Relaxed crystal structures

Cs2GeSe3 (C2/m), relaxed in r2SCAN:
{"group": "C2/m", "cell": {"a": 14.416, "b": 7.488, "c": 10.463, "beta": 124.56}, "sites": [["Cs", "4i", 0.0833, 0, 0.362], ["Cs", "4i", 0.3023, 0, 0.1807], ["Ge", "4i", 0.3842, 0, 0.8189], ["Se", "4g", 0, 0.2612, 0], ["Se", "4i", 0.2081, 0, 0.7742], ["Se", "4i", 0.3912, 0, 0.6046]]}

Cs2Se3 (Cmc21), relaxed in r2SCAN:
{"group": "Cmc2_1", "cell": {"a": 8.049, "b": 11.626, "c": 8.36}, "sites": [["Cs", "4a", 0, 0.5797, 0.33], ["Cs", "4a", 0, 0.9016, 0.107], ["Se", "4a", 0, 0.2082, 0.1459], ["Se", "8b", 0.2347, 0.1636, -0.016]]}

CsInTe2 (I4/mcm), relaxed in r2SCAN:
{"group": "I4/mcm", "cell": {"a": 9.266, "c": 7.561}, "sites": [["Cs", "4a", 0, 0, 0.25], ["In", "4b", 0, 0.5, 0.25], ["Te", "8h", 0.1616, 0.6616, 0]]}

CsAlTe2 (I4/mcm), relaxed in r2SCAN:
{"group": "I4/mcm", "cell": {"a": 9.214, "c": 7.151}, "sites": [["Cs", "4a", 0, 0, 0.25], ["Al", "4b", 0, 0.5, 0.25], ["Te", "8h", 0.1514, 0.6514, 0]]}

Cs2HfTe3 (Cmcm), relaxed in r2SCAN:
{"group": "Cmcm", "cell": {"a": 13.9, "b": 10.237, "c": 7.689}, "sites": [["Cs", "8g", 0.1525, 0.1672, 0.25], ["Hf", "4c", 0, 0.5803, 0.25], ["Te", "4c", 0, 0.8427, 0.25], ["Te", "8e", 0.36, 0, 0]]}

Cs2HfTe2Se (Cmc21), relaxed in r2SCAN:
{"group": "Cmc2_1", "cell": {"a": 14.349, "b": 9.526, "c": 7.756}, "sites": [["Cs", "8b", 0.1491, 0.1489, 0.27], ["Hf", "4a", 0, 0.5881, 0.232], ["Se", "4a", 0, 0.8429, 0.1914], ["Te", "8b", 0.1351, 0.4831, -0.006]]}

Cs2HfSe3 (Cmcm), relaxed in r2SCAN:
{"group": "Cmcm", "cell": {"a": 13.211, "b": 9.573, "c": 7.136}, "sites": [["Cs", "8g", 0.1546, 0.162, 0.25], ["Hf", "4c", 0, 0.5801, 0.25], ["Se", "4c", 0, 0.8381, 0.25], ["Se", "8e", 0.3648, 0, 0]]}

Cs2HfSe2S (Cmcm), relaxed in r2SCAN:
{"group": "Cmcm", "cell": {"a": 13.294, "b": 9.258, "c": 7.153}, "sites": [["Cs", "8g", 0.1524, 0.1537, 0.25], ["Hf", "4c", 0, 0.5844, 0.25], ["Se", "8e", 0.3655, 0, 0], ["S", "4c", 0, 0.8362, 0.25]]}

Cs2HfTe2Se (C2221), relaxed in r2SCAN:
{"group": "C222_1", "cell": {"a": 13.605, "b": 10.22, "c": 7.387}, "sites": [["Cs", "8c", 0.154, 0.1702, 0.2416], ["Hf", "4b", 0, 0.5761, 0.25], ["Te", "4b", 0, 0.8405, 0.25], ["Se", "4a", 0.3745, 0, 0], ["Te", "4a", 0.6489, 0, 0]]}
